Relaxed crystal structures

LiAl5Te8 (C2), relaxed in r2SCAN+rVV10:
{"group": "C2", "cell": {"a": 8.539, "b": 11.831, "c": 8.568, "beta": 89.6}, "sites": [["Li", "2a", 0, 0, 0], ["Al", "2b", 0, 0.5055, 0.5], ["Al", "2a", 0, 0.5172, 0], ["Al", "2b", 0, -0.0099, 0.5], ["Al", "4c", 0.263, 0.2539, 0.2504], ["Te", "4c", 0.2492, 0.1388, 0.9935], ["Te", "4c", 0.9801, 0.8675, 0.7465], ["Te", "4c", 0.7559, 0.1334, 0.4856], ["Te", "4c", 0.4946, 0.8738, 0.2481]]}

MgAl2Te4 (I-42m), relaxed in r2SCAN+rVV10:
{"group": "I-42m", "cell": {"a": 5.956, "c": 12.6}, "sites": [["Mg", "2a", 0, 0, 0], ["Al", "4d", 0, 0.5, 0.25], ["Te", "8i", 0.2723, 0.2723, 0.124]]}

Mg5InAl9Te20 (P1), relaxed in r2SCAN+rVV10:
{"group": "P1", "cell": {"a": 13.769, "b": 13.76, "c": 11.424, "alpha": 52.96, "beta": 52.91, "gamma": 89.96}, "sites": [["Mg", "1a", 0, 0, 0], ["In", "1a", 0.2024, 0.6056, 0.9892], ["Mg", "1a", 0.8059, 0.4037, 0.9869], ["Mg", "1a", 0.5979, 0.7948, 0.0088], ["Mg", "1a", 0.3904, 0.1896, 0.0098], ["Mg", "1a", 0.7465, 0.2423, 0.5061], ["Al", "1a", 0.5033, 0.5003, -0.0059], ["Al", "1a", 0.6991, 0.0914, 0.0056], ["Al", "1a", 0.2905, 0.8977, 0.0115], ["Al", "1a", 0.0951, 0.2954, 0.9975], ["Al", "1a", 0.9074, 0.709, 0.9862], ["Al", "1a", 0.9468, 0.8511, 0.4991], ["Al", "1a", 0.5557, 0.6499, 0.495], ["Al", "1a", 0.3521, 0.0525, 0.4938], ["Al", "1a", 0.144, 0.4465, 0.5034], ["Te", "1a", 0.0092, 0.799, 0.2827], ["Te", "1a", 0.707, 0.9172, 0.2808], ["Te", "1a", 0.0833, 0.9887, 0.7177], ["Te", "1a", 0.1996, 0.2943, 0.7146], ["Te", "1a", 0.2192, 0.4056, 0.2664], ["Te", "1a", 0.5126, 0.3239, 0.2647], ["Te", "1a", 0.6732, 0.7777, 0.7352], ["Te", "1a", 0.5871, 0.4817, 0.7365], ["Te", "1a", 0.4199, 0.0047, 0.2723], ["Te", "1a", 0.3056, 0.717, 0.2726], ["Te", "1a", 0.2809, 0.5801, 0.7203], ["Te", "1a", 0.9937, 0.6947, 0.7228], ["Te", "1a", 0.6226, 0.6016, 0.2734], ["Te", "1a", 0.1039, 0.1228, 0.2707], ["Te", "1a", 0.8738, 0.3754, 0.7278], ["Te", "1a", 0.3977, 0.8957, 0.7244], ["Te", "1a", 0.8227, 0.2079, 0.2536], ["Te", "1a", 0.9161, 0.5348, 0.2579], ["Te", "1a", 0.4625, 0.1738, 0.741], ["Te", "1a", 0.7932, 0.0777, 0.7442]]}
